Relaxed structures from a DFT study of a Si dangling bond (backed by three Si) near the interface of HfO2 on Si(001)

They can include metastable forms and reference structures, such as a clean host or a free molecule. Learned potentials proposed many of the starting structures, and made any amorphous part.

A periodic cell (H7Hf78O180Si208, charge +1), relaxed in HSE06:
473
Lattice="10.8885 10.8885 0 -10.8885 10.8885 0 -0.3885 -0.5417 31.6355" pbc="T T T"
O 1.343 9.359 0.184
O 1.345 20.247 0.184
O 1.191 4.14 0.307
O 1.19 15.03 0.308
Si -3.245 8.395 0.398
Si 7.645 8.395 0.398
Si 0.171 10.484 0.408
Si -5.513 10.723 0.449
Si 5.378 10.724 0.447
Si 0.171 21.371 0.408
Si 2.409 3.073 0.556
Si 2.408 13.963 0.559
Si -0.015 5.187 0.663
Si 2.401 8.227 0.708
Si -5.048 15.858 0.736
Si 5.84 15.858 0.738
Si -0.016 16.077 0.663
Si 2.401 19.115 0.71
Si -3.437 14.073 0.767
Si 7.451 14.073 0.768
Si 1.241 1.314 1.687
Si -1.552 9.485 1.701
Si 9.337 9.484 1.703
Si 1.24 12.204 1.688
Si -1.578 4.033 1.942
Si 3.981 4.103 1.935
Si -4.186 6.799 1.9
Si 6.702 6.799 1.9
Si -6.951 9.509 1.891
Si 3.938 9.51 1.889
Si -4.345 12.23 1.868
Si 6.544 12.231 1.869
Si -1.578 14.921 1.942
Si 3.98 14.993 1.938
Si 1.145 6.749 1.975
Si 1.144 17.638 1.977
Si -2.863 10.872 3.124
Si 8.026 10.872 3.125
Si -0.152 2.606 3.154
Si -5.598 8.128 3.236
Si 5.29 8.127 3.235
Si -0.255 8.156 3.208
Si -8.331 10.909 3.187
Si 2.557 10.909 3.186
Si -0.153 13.495 3.155
Si -0.253 19.045 3.212
Si 2.595 5.444 3.277
Si -2.834 5.478 3.303
Si -5.665 13.551 3.297
Si 5.223 13.552 3.298
Si 2.594 16.335 3.281
Si -2.834 16.366 3.304
Si 1.201 4.018 4.531
Si -4.214 9.518 4.531
Si 1.163 9.526 4.521
Si 6.675 9.516 4.53
Si -1.524 12.195 4.548
Si 9.366 12.195 4.548
Si 1.199 14.906 4.533
Si 1.166 20.415 4.524
Si 3.919 6.808 4.626
Si -7.009 12.209 4.637
Si 3.878 12.209 4.636
Si -4.254 14.956 4.578
Si 6.635 14.958 4.578
Si 3.92 17.7 4.629
Si -1.501 6.81 4.66
Si -1.501 17.696 4.662
Si -0.123 5.4 5.927
Si 2.524 8.172 5.92
Si -5.589 10.848 5.922
Si 5.299 10.847 5.919
Si -0.181 10.852 5.928
Si 10.709 10.852 5.929
Si -2.878 13.58 5.909
Si 8.012 13.581 5.907
Si -0.123 16.287 5.931
Si 2.528 19.064 5.927
Si 2.529 2.7 5.958
Si 5.275 5.418 5.954
Si -2.897 8.173 5.95
Si 7.992 8.172 5.95
Si 2.529 13.588 5.959
Si 5.275 16.308 5.955
Si 1.169 1.333 7.289
Si -1.513 4.055 7.265
Si 3.907 4.058 7.311
Si -4.252 6.799 7.289
Si 1.209 6.775 7.3
Si 6.637 6.796 7.287
Si -6.966 9.508 7.28
Si -1.532 9.507 7.314
Si 3.916 9.502 7.268
Si 9.359 9.506 7.313
Si -4.241 12.22 7.286
Si 1.166 12.221 7.288
Si 6.648 12.221 7.281
Si -1.515 14.939 7.267
Si 3.907 14.947 7.309
Si 1.213 17.663 7.301
Si -0.173 2.701 8.645
Si -2.872 5.43 8.607
Si -5.624 8.137 8.65
Si 5.26 8.138 8.638
Si -8.332 10.873 8.622
Si 2.556 10.867 8.613
Si -0.173 13.589 8.648
Si 5.282 13.577 8.648
Si -2.871 16.318 8.611
Si 2.561 5.422 8.682
Si -0.174 8.129 8.655
Si -2.894 10.865 8.675
Si 7.996 10.867 8.668
Si -5.608 13.576 8.653
Si 2.564 16.312 8.683
Si -0.168 19.018 8.653
Si -1.523 1.353 10.007
Si 1.184 4.046 10.024
Si -4.228 4.085 9.963
Si -6.95 6.779 10.034
Si -1.533 6.759 10.011
Si 3.938 6.779 10.027
Si -9.671 9.502 9.977
Si -4.275 9.495 10.023
Si 1.213 9.503 9.974
Si 6.608 9.494 10.005
Si -6.994 12.22 10.008
Si -1.525 12.24 10.012
Si 3.892 12.215 9.991
Si 1.184 14.936 10.023
Si -4.229 14.969 9.967
Si -1.523 17.644 10.007
Si -0.128 -0.011 11.325
Si -2.872 2.751 11.331
Si 7.963 8.095 11.336
Si 2.566 8.157 11.349
Si -0.124 10.879 11.332
Si -2.871 13.64 11.339
Si 2.541 2.687 11.396
Si -5.579 5.397 11.368
Si -0.175 5.404 11.388
Si 5.308 5.404 11.369
Si -2.929 8.087 11.364
Si -8.328 8.151 11.358
Si -5.662 10.852 11.376
Si 5.235 10.86 11.359
Si 2.552 13.569 11.377
Si -0.162 16.299 11.394
Si -1.525 9.503 12.594
Si 9.361 9.493 12.574
Si -4.31 12.319 12.612
Si 6.584 12.319 12.61
Si 3.947 4.043 12.722
Si 1.232 6.774 12.689
Si 3.939 14.922 12.707
Si 1.241 17.657 12.713
Si 1.196 1.316 12.778
Si -1.528 4.056 12.78
Si -4.261 6.728 12.796
Si 6.652 6.727 12.773
Si -7.007 9.482 12.777
Si 3.887 9.494 12.759
Si 1.197 12.221 12.77
Si -1.52 14.947 12.778
Si -2.911 10.934 13.802
Si 7.992 10.935 13.787
Si -0.201 19.033 13.947
Si -0.187 8.124 13.964
Si -0.141 2.707 14.145
Si 2.598 5.423 14.091
Si -5.674 8.077 14.128
Si 5.26 8.111 14.082
Si -5.619 13.579 14.125
Si 5.276 13.591 14.11
Si 2.643 16.297 14.077
Si -2.898 5.361 14.194
Si -8.351 10.847 14.18
Si 2.571 10.885 14.161
Si -0.121 13.617 14.152
Si -2.88 16.262 14.19
Si -4.217 9.585 15.136
Si 6.687 9.607 15.139
Si -1.653 1.312 15.29
Si -1.638 12.205 15.275
Si -1.434 6.758 15.408
Si -9.775 9.413 15.417
Si 1.148 9.47 15.417
Si -1.424 17.66 15.402
Si 1.295 4.053 15.502
Si -6.925 12.176 15.537
Si 3.971 12.211 15.538
Si 1.303 14.986 15.497
Si -4.302 4.024 15.592
Si -6.971 6.713 15.616
Si 4.039 6.71 15.579
Si -4.271 14.897 15.576
Si 1.981 7.482 16.271
Si -2.792 8.342 16.43
Si 8.099 8.344 16.428
Si -0.59 10.594 16.563
Si 10.318 10.59 16.552
Si 1.982 18.499 16.637
Si 0.289 5.793 16.709
Si -5.338 10.865 16.74
Si 5.542 10.882 16.729
Si 0.327 16.751 16.707
Si -3.196 13.165 16.766
Si 7.675 13.179 16.762
Si 2.911 2.933 16.868
Si 2.898 13.852 16.867
Si 5.169 5.15 17.096
Si 5.128 16.087 17.095
O -1.719 9.476 17.187
O 9.167 9.482 17.189
O -3.918 7.649 17.322
O 6.952 7.665 17.315
O -4.25 11.991 17.291
O 6.63 11.998 17.296
O 4.024 4.004 17.512
O 4.016 14.901 17.54
O 4.975 9.91 17.934
O -0.305 0.409 18.013
H -2.515 2.83 17.953
O -5.893 9.901 17.955
O -0.315 11.299 18.013
H -2.507 13.707 17.959
H 2.188 18.93 18.036
O 2.332 2.302 18.249
O 0.015 5.456 18.246
O 2.318 13.184 18.234
O -0.037 16.298 18.21
O 5.719 5.739 18.507
O -5.175 5.753 18.517
Hf -4.921 7.989 19.037
Hf 5.954 8.005 19.03
Hf -1.672 10.226 19.314
Hf 9.22 10.225 19.302
O -3.173 8.967 19.402
O 7.709 8.971 19.398
Hf 0.99 1.394 19.456
O 3.849 7.892 19.503
O -9.217 10.297 19.537
O 1.662 10.285 19.507
Hf 0.994 12.285 19.454
O -6.983 7.893 19.575
Hf -7.213 10.002 19.711
Hf 3.664 10.01 19.694
O -0.321 2.838 19.768
O -2.311 6.132 19.849
O -0.321 13.72 19.776
O -2.811 11.778 19.888
O 8.08 11.776 19.885
O -6.558 11.95 19.945
O 4.333 11.953 19.935
O -2.316 17.024 19.856
Hf -0.777 4.85 19.985
Hf -0.778 15.737 19.963
O -4.921 13.897 20.05
O 5.977 13.898 20.051
Hf -6.948 14.054 20.245
Hf 3.951 14.059 20.24
O -0.785 8.743 20.306
O -0.792 19.634 20.309
O 2.479 4.561 20.488
Hf -4.057 4.944 20.464
O 2.487 15.45 20.493
Hf -4.061 15.832 20.461
O -5.4 9.723 20.618
O 5.476 9.705 20.592
O -2.377 3.771 20.675
O -4.37 7.11 20.734
O 6.505 7.11 20.715
O -2.383 14.656 20.658
O -0.404 0.376 20.766
O -0.402 11.263 20.768
Hf -4.646 11.773 20.788
Hf 6.244 11.763 20.782
O 4.81 5.056 21.055
Hf 3.32 6.615 21.119
O -8.801 12.868 21.056
O 2.091 12.868 21.051
O 4.816 15.944 21.065
Hf 3.335 17.506 21.143
Hf -2.514 7.844 21.173
Hf -2.522 18.728 21.161
Hf -1.684 1.996 21.385
Hf -1.681 12.89 21.384
Hf -10.039 9.579 21.474
Hf 0.847 9.577 21.473
O 0.34 16.167 21.538
O 0.343 5.274 21.551
O 1.511 7.644 21.57
O -7.948 10.07 21.629
O 2.929 10.078 21.611
O 1.515 18.535 21.577
O -3.266 9.888 21.883
O 7.596 9.898 21.883
O -3.576 12.812 22.197
O 7.307 12.806 22.193
Hf 1.659 3.812 22.296
O -6.467 7.671 22.326
O 4.408 7.681 22.287
O -6.859 13.777 22.258
O 4.045 13.767 22.255
Hf 1.655 14.706 22.288
O -1.749 6.358 22.418
O -1.753 17.25 22.419
O -3.988 4.939 22.507
O -3.992 15.83 22.501
O -0.222 2.818 22.551
O 5.228 11.338 22.634
O -5.657 11.354 22.646
O -0.224 13.712 22.552
Hf 3.182 11.749 22.744
Hf -5.191 9.112 22.763
Hf 5.687 9.112 22.757
Hf -7.706 11.746 22.751
O 3.032 5.455 22.927
O -0.698 8.743 22.851
O 3.035 16.332 22.935
O -0.703 19.634 22.852
Hf 0.158 6.772 23.005
Hf 0.155 17.661 23
O -3.47 7.965 23.24
O 7.41 7.964 23.228
Hf -5.88 15.434 23.231
Hf 5.014 15.427 23.237
O -9.803 10.654 23.254
O 1.085 10.654 23.252
O -1.646 11.65 23.389
O 9.237 11.646 23.385
O 2.032 2.258 23.678
Hf -2.27 9.76 23.717
Hf 8.61 9.755 23.71
O 2.034 13.151 23.67
Hf -3.047 6.012 24.027
Hf -3.047 16.9 24.024
Hf 0.205 1.481 24.09
O 0.868 5.049 24.064
Hf -4.123 12.381 24.109
Hf 0.21 12.373 24.088
Hf 6.766 12.38 24.107
O 0.865 15.939 24.059
O 1.632 7.738 24.343
O 1.631 18.624 24.346
O -4.208 10.359 24.419
O 6.671 10.358 24.426
O -4.939 14.133 24.411
O 5.966 14.135 24.417
O -5.145 5.996 24.521
O 5.74 5.999 24.516
O -7.582 10.632 24.496
O 3.307 10.63 24.487
O 4.974 8.586 24.75
O -0.953 6.654 24.841
O -5.908 8.591 24.761
O -0.955 17.542 24.839
Hf 2.613 6.006 24.951
Hf 2.612 16.891 24.952
O 3.665 4.262 25.083
O 3.67 15.147 25.09
O -2.336 4.423 25.225
O -2.339 15.31 25.223
Hf -9.228 9.582 25.27
Hf 1.661 9.585 25.267
O 0.249 2.861 25.543
O 0.253 13.752 25.543
O -5.759 12.218 25.608
O 5.124 12.22 25.598
O -2.023 9.614 25.704
O 8.864 9.615 25.697
Hf -0.367 4.805 25.776
O -3.228 7.05 25.845
O -10.154 11.295 25.789
O 0.737 11.298 25.788
O -2.902 12.406 25.764
O 7.989 12.407 25.76
Hf -0.369 15.694 25.773
O -3.23 17.941 25.837
Hf -6.102 10.269 25.905
Hf 4.789 10.27 25.894
Hf -5.203 7.256 26.11
Hf 5.684 7.257 26.108
Hf -6.494 13.898 26.391
Hf 4.393 13.894 26.399
O 1.417 5.67 26.549
O -7.225 6.836 26.49
O 3.665 6.836 26.49
O 1.416 16.556 26.549
Hf -1.467 7.775 26.574
Hf -1.468 18.664 26.569
O 0.352 8.722 26.728
O 0.35 19.609 26.729
O -7.83 9.494 26.787
O 3.061 9.495 26.781
Hf -3.075 3.289 26.865
O -4.937 4.179 26.91
Hf -3.074 14.176 26.868
O -4.936 15.067 26.907
O 6.227 9.187 27.047
O -4.658 9.19 27.054
O 2.528 2.698 27.341
Hf -2.859 10.753 27.319
Hf 8.029 10.754 27.312
O 2.527 13.587 27.346
Hf 0.498 1.829 27.361
O -1.095 3.391 27.363
Hf 0.5 12.719 27.362
O -1.094 14.281 27.362
O -0.981 5.995 27.515
O -0.985 16.884 27.512
O -1.051 0.497 27.862
O 4.514 11.199 27.945
O -1.048 11.387 27.864
O -6.376 11.195 27.952
O -3.764 12.583 28.032
O 7.122 12.583 28.025
O -4.766 6.729 28.125
Hf 2.347 6.66 28.123
O 6.124 6.728 28.122
Hf 2.347 17.549 28.123
O -1.969 8.907 28.213
O 8.914 8.906 28.209
O 1.45 11.108 28.549
O -9.443 11.107 28.551
O -3.051 4.321 28.745
O 3.691 5.28 28.681
Hf -0.055 9.727 28.695
O -3.051 15.21 28.745
O 3.69 16.169 28.683
Hf -0.059 20.614 28.694
Hf -7.758 9.928 28.806
Hf 3.135 9.928 28.799
O -6.139 13.83 28.773
O 4.749 13.83 28.775
Hf -5.024 4.88 28.895
Hf -5.025 15.768 28.893
Hf -0.778 4.628 29.028
O -9.236 8.459 28.99
O 1.656 8.46 28.988
Hf -0.778 15.518 29.028
O 0.551 2.978 29.087
O 0.549 13.868 29.088
Hf 2.525 3.614 29.162
O 1.221 5.361 29.186
Hf -4.523 8.479 29.187
Hf 6.371 8.478 29.183
O -3.937 10.436 29.185
O 6.952 10.436 29.178
Hf 2.523 14.504 29.165
O 1.219 16.251 29.186
O -6.501 8.452 29.26
O 4.393 8.455 29.258
Hf -5.234 12.045 29.28
Hf 5.655 12.045 29.277
O -3.401 7.375 30.509
O 7.489 7.375 30.509
O -0.654 10.241 30.525
O 10.231 10.237 30.526
O -6.425 10.875 30.67
O 4.467 10.878 30.668
O -5.509 4.845 30.814
O -8.111 13.328 30.76
O 2.777 13.33 30.762
O -5.508 15.734 30.812
O -1.099 5.107 30.922
H -3.612 13.191 30.925
H 7.275 13.191 30.926
O -1.099 15.997 30.922
H 2.663 7.01 31.188
H 2.664 17.897 31.191
O -4.789 9.032 31.611
O 6.103 9.034 31.611

A periodic cell (H7Hf78O180Si208, net moment 1 μB), relaxed in HSE06:
473
Lattice="10.8885 10.8885 0 -10.8885 10.8885 0 -0.3885 -0.5417 31.6355" pbc="T T T"
O 1.347 9.357 0.182
O 1.347 20.245 0.183
O 1.191 4.139 0.308
O 1.19 15.028 0.309
Si -3.243 8.396 0.4
Si 7.646 8.396 0.399
Si 0.173 10.481 0.406
Si 0.173 21.369 0.406
Si -5.507 10.727 0.453
Si 5.384 10.729 0.453
Si 2.409 3.072 0.558
Si 2.408 13.961 0.559
Si -0.015 5.187 0.663
Si 2.404 8.227 0.709
Si -5.047 15.858 0.737
Si 5.842 15.857 0.737
Si -0.016 16.076 0.663
Si 2.404 19.115 0.71
Si -3.435 14.073 0.77
Si 7.454 14.072 0.771
Si 1.241 1.313 1.688
Si -1.549 9.483 1.703
Si 9.34 9.483 1.704
Si 1.241 12.201 1.689
Si -1.576 4.033 1.945
Si 3.982 4.101 1.936
Si -4.185 6.798 1.901
Si 6.704 6.799 1.901
Si -6.948 9.51 1.892
Si 3.941 9.511 1.89
Si -4.341 12.231 1.874
Si 6.548 12.231 1.876
Si -1.576 14.922 1.945
Si 3.982 14.989 1.937
Si 1.147 6.749 1.975
Si 1.147 17.636 1.977
Si -2.86 10.87 3.128
Si 8.029 10.87 3.129
Si -0.151 2.605 3.158
Si -5.596 8.126 3.238
Si 5.292 8.127 3.238
Si -0.252 8.155 3.211
Si -8.331 10.908 3.189
Si 2.558 10.908 3.188
Si -0.151 13.493 3.158
Si -0.251 19.043 3.212
Si 2.596 5.443 3.279
Si -2.833 5.478 3.306
Si -5.664 13.552 3.301
Si 5.224 13.552 3.301
Si 2.596 16.331 3.28
Si -2.833 16.366 3.306
Si 1.202 4.016 4.535
Si -4.212 9.515 4.534
Si 1.165 9.524 4.525
Si 6.677 9.515 4.534
Si 1.203 14.905 4.536
Si 1.166 20.413 4.527
Si 3.92 6.807 4.629
Si -7.008 12.207 4.639
Si -1.521 12.193 4.552
Si 3.88 12.208 4.64
Si 9.368 12.193 4.553
Si -4.253 14.956 4.582
Si 6.636 14.957 4.582
Si 3.921 17.695 4.63
Si -1.499 6.808 4.663
Si -1.499 17.696 4.665
Si -0.121 5.398 5.932
Si 2.525 8.17 5.925
Si -5.588 10.845 5.924
Si 5.3 10.845 5.924
Si -0.179 10.85 5.933
Si 10.71 10.851 5.934
Si -2.876 13.578 5.912
Si 8.013 13.579 5.912
Si -0.121 16.286 5.933
Si 2.527 19.058 5.926
Si 2.53 2.698 5.963
Si 5.276 5.417 5.959
Si -2.895 8.171 5.955
Si 7.993 8.171 5.955
Si 2.531 13.586 5.964
Si 5.277 16.306 5.96
Si 1.17 1.332 7.295
Si -1.512 4.052 7.269
Si 3.908 4.056 7.316
Si -4.248 6.795 7.294
Si 1.211 6.773 7.306
Si 6.639 6.795 7.293
Si -6.968 9.499 7.276
Si -1.529 9.505 7.32
Si 3.918 9.5 7.275
Si 9.359 9.505 7.32
Si -4.24 12.218 7.288
Si 1.17 12.219 7.294
Si 6.649 12.219 7.288
Si -1.512 14.938 7.269
Si 3.909 14.945 7.316
Si 1.212 17.661 7.307
Si -2.867 5.428 8.615
Si -5.626 8.134 8.649
Si 5.26 8.134 8.647
Si -8.331 10.863 8.62
Si 2.557 10.863 8.621
Si -2.869 16.314 8.613
Si -0.172 2.702 8.652
Si 2.563 5.42 8.689
Si -0.17 8.127 8.663
Si -2.893 10.863 8.678
Si 7.996 10.865 8.678
Si -5.607 13.573 8.657
Si -0.173 13.587 8.652
Si 5.283 13.574 8.658
Si 2.565 16.308 8.69
Si -0.17 19.016 8.662
Si -1.522 1.353 10.014
Si 1.185 4.046 10.033
Si -4.224 4.082 9.971
Si -6.948 6.777 10.039
Si -1.527 6.755 10.02
Si 3.938 6.776 10.038
Si -9.671 9.501 9.984
Si -4.278 9.49 10.021
Si 1.218 9.5 9.985
Si 6.606 9.492 10.016
Si -6.996 12.208 10.002
Si -1.522 12.237 10.016
Si 3.893 12.21 10.002
Si 1.185 14.931 10.031
Si -4.227 14.969 9.97
Si -1.528 17.642 10.016
Si -0.128 -0.01 11.334
Si -2.866 2.754 11.343
Si 7.952 8.087 11.35
Si -0.128 10.874 11.337
Si -2.871 13.637 11.341
Si 2.547 2.672 11.387
Si -5.576 5.395 11.376
Si -0.159 5.414 11.406
Si 5.307 5.392 11.374
Si -2.932 8.088 11.359
Si -8.324 8.15 11.363
Si 2.565 8.151 11.364
Si -5.659 10.85 11.375
Si 5.23 10.853 11.375
Si 2.547 13.559 11.388
Si -0.164 16.296 11.4
Si -1.522 9.486 12.591
Si 9.359 9.489 12.577
Si -4.306 12.312 12.616
Si 6.585 12.317 12.615
Si 3.939 4.024 12.714
Si 1.25 6.771 12.726
Si 3.94 14.916 12.71
Si 1.243 17.654 12.716
Si 1.197 1.323 12.785
Si -1.518 4.062 12.789
Si -4.253 6.727 12.8
Si 6.633 6.726 12.79
Si -7.004 9.484 12.781
Si 3.885 9.486 12.781
Si 1.197 12.206 12.785
Si -1.522 14.945 12.784
Si -2.901 10.926 13.795
Si 7.991 10.931 13.793
Si -0.198 19.031 13.947
Si -0.176 8.148 13.974
Si 2.647 5.409 14.09
Si -5.666 8.08 14.13
Si 5.231 8.084 14.121
Si -5.617 13.577 14.12
Si 5.276 13.586 14.118
Si 2.644 16.292 14.081
Si -0.122 2.728 14.162
Si -2.879 5.375 14.205
Si -8.346 10.855 14.184
Si 2.549 10.857 14.189
Si -0.127 13.608 14.156
Si -2.89 16.256 14.193
Si -4.211 9.591 15.14
Si 6.678 9.597 15.136
Si -1.645 1.319 15.283
Si -1.646 12.201 15.281
Si -1.407 6.771 15.414
Si -9.771 9.416 15.415
Si -1.425 17.655 15.396
Si 1.31 4.097 15.512
Si 1.145 9.423 15.451
Si -6.926 12.19 15.546
Si 3.968 12.199 15.542
Si 1.304 14.977 15.499
Si -4.292 4.027 15.586
Si -6.967 6.714 15.613
Si 3.948 6.715 15.609
Si -4.293 14.906 15.583
Si -2.778 8.347 16.425
Si 8.105 8.347 16.42
Si 10.32 10.596 16.546
Si 2.02 7.596 16.62
Si -0.565 10.598 16.554
Si 1.983 18.497 16.631
Si 0.348 5.871 16.726
Si -5.34 10.873 16.736
Si 5.55 10.879 16.731
Si 0.329 16.749 16.7
Si -3.207 13.173 16.756
Si 7.682 13.18 16.758
Si 2.911 2.96 16.876
Si 2.907 13.85 16.872
Si 5.146 5.193 17.088
Si 5.137 16.087 17.088
O -1.715 9.489 17.192
O 9.171 9.486 17.187
O -3.91 7.66 17.323
O 6.973 7.664 17.321
O -4.254 11.996 17.297
O 6.638 11.998 17.295
O 4.03 4.012 17.546
O 4.025 14.904 17.541
H -2.509 2.829 17.95
O 4.996 9.91 17.948
H -2.513 13.716 17.948
O -0.304 0.415 18.009
O -5.893 9.904 17.955
O -0.314 11.315 18.014
H 2.187 18.921 18.034
O -0.026 5.413 18.224
O -0.035 16.302 18.206
O 2.342 2.316 18.264
O 2.339 13.201 18.257
O -5.167 5.756 18.513
O 5.729 5.752 18.512
Hf -4.919 7.999 19.026
Hf 5.96 8.002 19.021
Hf -1.671 10.231 19.301
Hf 9.219 10.227 19.295
Hf 0.989 1.397 19.447
O -3.177 8.976 19.407
O 7.709 8.977 19.403
Hf 0.989 12.287 19.446
O 3.869 7.895 19.528
O -9.219 10.301 19.534
O 1.661 10.295 19.52
O -6.985 7.898 19.572
Hf -7.214 10.005 19.704
Hf 3.663 10.002 19.688
O -0.325 2.834 19.778
O -0.32 13.727 19.779
O -2.316 6.141 19.855
O -2.813 11.78 19.888
O 8.076 11.776 19.884
O -6.567 11.955 19.943
O 4.323 11.952 19.939
O -2.316 17.033 19.854
Hf -0.782 4.852 19.966
O -4.927 13.899 20.048
O 5.964 13.899 20.045
Hf -0.781 15.743 19.955
Hf -6.958 14.061 20.212
Hf 3.937 14.059 20.218
O -0.79 8.75 20.305
O -0.79 19.637 20.302
Hf -4.068 15.842 20.445
O 2.473 4.566 20.483
Hf -4.065 4.951 20.451
O 2.48 15.454 20.487
O -5.405 9.733 20.619
O 5.473 9.718 20.603
O -2.39 14.662 20.643
O -2.39 3.77 20.652
O -4.377 7.119 20.73
O 6.506 7.12 20.721
O -0.407 0.377 20.765
O -0.405 11.269 20.767
Hf -4.651 11.788 20.78
Hf 6.237 11.773 20.776
O 4.804 5.062 21.044
O 2.08 1.98 21.053
Hf 3.318 6.618 21.114
O 2.083 12.87 21.052
O 4.81 15.949 21.055
Hf 3.333 17.51 21.135
Hf -2.518 7.847 21.167
Hf -2.52 18.733 21.16
Hf -1.686 2.004 21.373
Hf -1.684 12.898 21.372
O 0.336 5.277 21.543
Hf -10.042 9.582 21.468
Hf 0.844 9.581 21.466
O 0.335 16.168 21.535
O 1.506 7.647 21.57
O -7.952 10.077 21.626
O 2.93 10.078 21.613
O 1.511 18.538 21.573
O -3.276 9.892 21.89
O 7.598 9.896 21.886
O -3.576 12.822 22.192
O 7.305 12.814 22.187
O -6.866 13.783 22.24
O 4.034 13.775 22.243
Hf 1.654 3.814 22.282
O -6.473 7.675 22.323
O 4.406 7.676 22.296
Hf 1.653 14.705 22.279
O -1.755 6.361 22.42
O -1.757 17.248 22.419
O -3.994 4.944 22.498
O -3.999 15.834 22.491
O -0.23 2.82 22.551
O -5.656 11.367 22.644
O 5.229 11.351 22.637
O -0.229 13.714 22.551
Hf 5.685 9.11 22.747
Hf -7.704 11.758 22.737
Hf 3.183 11.755 22.732
O -0.705 8.744 22.85
Hf -5.195 9.118 22.754
O -0.711 19.632 22.845
O 3.028 5.452 22.923
O 3.031 16.334 22.93
Hf 0.153 6.772 22.997
Hf 0.151 17.66 22.994
O -3.478 7.965 23.241
O 7.406 7.964 23.232
Hf -5.885 15.432 23.216
Hf 5.008 15.427 23.224
O -9.814 10.647 23.257
O 1.078 10.651 23.254
O 9.228 11.649 23.39
O -1.655 11.652 23.393
O 2.028 2.26 23.671
Hf -2.275 9.759 23.712
Hf 8.607 9.756 23.708
O 2.031 13.15 23.667
Hf -3.054 6.013 24.021
Hf -3.056 16.899 24.017
Hf 0.202 1.482 24.083
O 0.863 5.051 24.059
Hf -4.123 12.383 24.1
Hf 0.206 12.373 24.082
Hf 6.765 12.38 24.098
O 0.861 15.941 24.055
O 1.628 7.737 24.341
O 1.628 18.625 24.342
O -4.219 10.362 24.422
O 6.665 10.359 24.426
O -4.941 14.134 24.4
O 5.959 14.133 24.406
O -5.153 5.994 24.518
O 5.733 5.995 24.513
O -7.583 10.637 24.488
O 3.305 10.633 24.482
O 4.97 8.584 24.749
O -0.957 6.654 24.84
O -5.914 8.59 24.758
O -0.958 17.542 24.837
Hf 2.609 6.004 24.942
Hf 2.609 16.891 24.944
O 3.659 4.259 25.078
O 3.663 15.146 25.085
O -2.342 4.422 25.222
O -2.344 15.309 25.22
Hf -9.229 9.587 25.257
Hf 1.659 9.587 25.256
O 0.245 2.861 25.539
O 0.248 13.751 25.539
O -5.761 12.223 25.606
O 5.123 12.222 25.598
O -2.032 9.614 25.703
O 8.857 9.613 25.698
Hf -0.373 4.806 25.769
O -3.234 7.047 25.844
O -10.155 11.297 25.787
O 0.734 11.298 25.786
O -2.908 12.407 25.765
O 7.982 12.406 25.761
Hf -0.375 15.694 25.767
O -3.235 17.936 25.838
Hf -6.101 10.272 25.893
Hf 4.789 10.27 25.885
Hf -5.208 7.256 26.105
Hf 5.679 7.255 26.102
Hf -6.501 13.898 26.387
Hf 4.387 13.894 26.392
O 1.412 5.665 26.543
O -7.23 6.833 26.488
O 3.659 6.832 26.488
O 1.411 16.552 26.543
Hf -1.472 7.775 26.567
Hf -1.473 18.663 26.564
O 0.346 8.724 26.724
O 0.346 19.611 26.724
O -7.83 9.494 26.779
O 3.06 9.492 26.774
Hf -3.08 3.288 26.861
O -4.942 4.176 26.907
Hf -3.079 14.176 26.864
O -4.942 15.065 26.905
O 6.225 9.188 27.046
O -4.661 9.191 27.051
O 2.523 2.697 27.34
Hf -2.864 10.754 27.314
Hf 8.024 10.754 27.309
O 2.522 13.585 27.343
Hf 0.494 1.828 27.356
O -1.1 3.39 27.361
Hf 0.494 12.717 27.356
O -1.1 14.279 27.359
O -0.985 5.994 27.513
O -0.987 16.883 27.51
O -1.054 0.495 27.86
O -6.379 11.198 27.949
O 4.511 11.199 27.943
O -1.053 11.385 27.861
O -3.765 12.585 28.034
O 7.123 12.585 28.029
O -4.774 6.729 28.124
Hf 2.337 6.654 28.114
O 6.115 6.728 28.121
Hf 2.337 17.543 28.115
O -1.975 8.905 28.211
O 8.911 8.904 28.207
O -9.445 11.105 28.548
O 1.445 11.106 28.546
O -3.056 4.324 28.742
O 3.684 5.279 28.681
Hf -0.06 9.724 28.689
O -3.056 15.213 28.742
O 3.683 16.168 28.682
Hf -0.061 20.612 28.687
Hf -7.76 9.925 28.791
Hf 3.13 9.924 28.784
O -6.145 13.831 28.775
O 4.743 13.83 28.774
Hf -5.03 4.879 28.892
Hf -5.031 15.767 28.891
Hf -0.785 4.626 29.024
O -9.237 8.454 28.981
O 1.653 8.454 28.98
Hf -0.785 15.516 29.023
O 0.545 2.975 29.085
O 0.544 13.864 29.086
Hf 2.519 3.611 29.161
O 1.215 5.357 29.183
Hf -4.519 8.479 29.182
Hf 6.372 8.479 29.179
O -3.938 10.438 29.182
O 6.951 10.437 29.176
Hf 2.517 14.501 29.162
O 1.213 16.247 29.183
O -6.495 8.464 29.267
O 4.396 8.467 29.267
Hf -5.238 12.045 29.279
Hf 5.65 12.044 29.275
O -3.4 7.377 30.509
O 7.489 7.377 30.508
O -0.654 10.235 30.523
O 10.233 10.232 30.523
O -6.416 10.886 30.678
O 4.478 10.89 30.678
O -5.506 4.842 30.812
O -8.115 13.327 30.759
O 2.773 13.328 30.76
O -5.506 15.733 30.812
O -1.099 5.104 30.921
H -3.609 13.19 30.929
H 7.279 13.188 30.93
O -1.099 15.993 30.921
H 2.666 7.009 31.189
H 2.665 17.897 31.19
O -4.783 9.036 31.616
O 6.107 9.038 31.616
